Relaxed structures: GaAs0.5625P0.4375/GaAs on GaAs0.5P0.5(001)

Each layer is strained to the substrate's lattice, and an alloy is one quasirandom cell.

Bulk GaAs0.5625P0.4375, strained in its (001) plane (9 As, 16 Ga and 7 P atoms), relaxed in r2SCAN+rVV10:
32
Lattice="7.839 0 0 0 7.839 0 0 0 11.1278" pbc="T T T"
Ga 3.931 3.921 0.609
Ga 3.969 7.836 0.648
Ga 7.83 3.97 0.657
Ga 7.789 7.788 0.696
As 1.976 3.935 2.062
As 5.865 3.934 2.065
As 1.974 7.823 2.062
P 5.863 7.822 2.063
Ga 5.877 1.915 3.419
Ga 1.961 1.958 3.476
Ga 2.011 5.881 3.525
Ga 5.83 5.922 3.468
As 3.942 1.954 4.881
As 7.816 1.953 4.88
P 3.943 5.887 4.881
As 7.818 5.886 4.879
Ga 7.787 3.922 6.31
Ga 3.971 3.97 6.261
Ga 3.965 7.79 6.27
Ga 7.793 7.837 6.318
As 1.975 3.935 7.674
P 5.863 3.934 7.675
As 1.974 7.824 7.671
P 5.863 7.825 7.674
Ga 5.83 1.959 8.994
Ga 5.876 5.88 9.041
Ga 2.01 1.953 9.079
Ga 1.961 5.888 9.126
P 3.944 1.951 10.42
As 7.816 1.951 10.421
P 3.941 5.887 10.42
P 7.815 5.888 10.42

A superlattice of the two layers (39 As, 48 Ga and 9 P atoms), relaxed in r2SCAN:
96
Lattice="7.839 0 0 0 7.839 0 0 0 33.9226" pbc="T T T"
Ga 3.957 0.001 0.696
Ga 0.004 3.935 0.67
Ga 3.917 3.918 0.652
Ga 7.797 7.825 0.713
As 1.968 3.929 2.1
As 5.872 3.928 2.077
As 1.965 7.831 2.102
P 5.869 7.829 2.08
Ga 5.876 1.916 3.443
Ga 1.96 1.959 3.516
Ga 2.004 5.881 3.549
Ga 5.839 5.921 3.479
As 3.944 1.954 4.908
As 7.811 1.953 4.908
P 3.947 5.887 4.892
As 7.816 5.885 4.904
Ga 7.783 3.922 6.331
Ga 3.974 3.973 6.279
Ga 3.966 7.786 6.288
Ga 7.79 7.836 6.34
As 1.974 3.935 7.688
P 5.862 3.935 7.692
As 1.974 7.822 7.687
P 5.862 7.824 7.692
Ga 5.833 1.959 9.008
Ga 2.014 1.952 9.091
Ga 1.96 5.887 9.139
Ga 5.875 5.88 9.053
P 3.948 1.951 10.429
As 7.818 1.952 10.432
P 3.943 5.886 10.429
P 7.813 5.888 10.429
Ga 3.936 3.92 11.743
Ga 7.825 3.972 11.793
Ga 3.972 7.835 11.781
Ga 7.785 7.787 11.831
As 1.978 3.938 13.183
As 5.863 3.934 13.209
As 1.975 7.821 13.182
P 5.861 7.819 13.202
Ga 5.877 1.911 14.557
Ga 1.96 1.958 14.583
Ga 2.02 5.882 14.642
Ga 5.821 5.922 14.615
As 3.925 1.951 16.002
As 7.832 1.95 16.002
P 3.927 5.889 16.024
As 7.834 5.887 15.999
Ga 7.828 3.922 17.421
Ga 3.929 3.957 17.39
Ga 0.002 7.835 17.438
Ga 3.918 7.802 17.407
As 1.967 3.926 18.831
As 5.87 3.927 18.85
As 1.968 7.832 18.854
As 5.872 7.832 18.852
Ga 1.97 1.964 20.269
Ga 5.87 1.96 20.274
Ga 1.961 5.874 20.282
Ga 5.878 5.879 20.288
As 0.002 1.961 21.699
As 3.918 1.961 21.715
As 0.002 5.878 21.715
As 3.918 5.878 21.717
Ga 0.002 0.004 23.14
Ga 3.919 0.001 23.146
Ga 0.001 3.916 23.142
Ga 3.919 3.919 23.148
As 1.959 0.001 24.577
As 5.881 0.001 24.577
As 1.959 3.919 24.577
As 5.881 3.919 24.576
Ga 1.96 1.961 26.009
Ga 5.88 1.961 26.01
Ga 1.96 5.879 26.008
Ga 5.88 5.878 26.009
As 0.001 1.962 27.441
As 3.919 1.962 27.441
As 0.001 5.877 27.441
As 3.919 5.877 27.443
Ga -0.001 0 28.868
Ga 3.921 0.002 28.871
Ga 0.004 3.92 28.877
Ga 3.916 3.918 28.88
As 1.958 0.003 30.299
As 5.881 0.003 30.302
As 1.958 3.917 30.323
As 5.881 3.917 30.306
Ga 5.889 1.959 31.741
Ga 1.961 5.893 31.74
Ga 5.878 5.881 31.73
Ga 1.951 1.947 31.75
As 3.924 1.948 33.165
As 7.834 1.95 33.193
As 3.924 5.891 33.166
As 7.834 5.892 33.165
